Relaxed crystal structures

SnSb (Fm-3m), relaxed in r2SCAN+rVV10:
{"group": "Fm-3m", "cell": {"a": 6.104}, "sites": [["Sn", "4a", 0, 0, 0], ["Sb", "4b", 0.5, 0.5, 0.5]]}

PdH (Fm-3m), relaxed in r2SCAN+rVV10:
{"group": "Fm-3m", "cell": {"a": 4.085}, "sites": [["Pd", "4a", 0, 0, 0], ["H", "4b", 0.5, 0.5, 0.5]]}

LuSe (Fm-3m), relaxed in r2SCAN+rVV10:
{"group": "Fm-3m", "cell": {"a": 5.582}, "sites": [["Lu", "4a", 0, 0, 0], ["Se", "4b", 0.5, 0.5, 0.5]]}
